Relaxed crystal structures

MgCrB4 (Pbam), relaxed in PBEsol:
{"group": "Pbam", "cell": {"a": 5.831, "b": 11.208, "c": 3.194}, "sites": [["Mg", "4g", 0.1228, 0.152, 0], ["Cr", "4g", 0.1262, 0.4188, 0], ["B", "4h", 0.0135, 0.6964, 0.5], ["B", "4h", 0.117, 0.5507, 0.5], ["B", "4h", 0.1323, 0.9683, 0.5], ["B", "4h", 0.2057, 0.8151, 0.5]]}
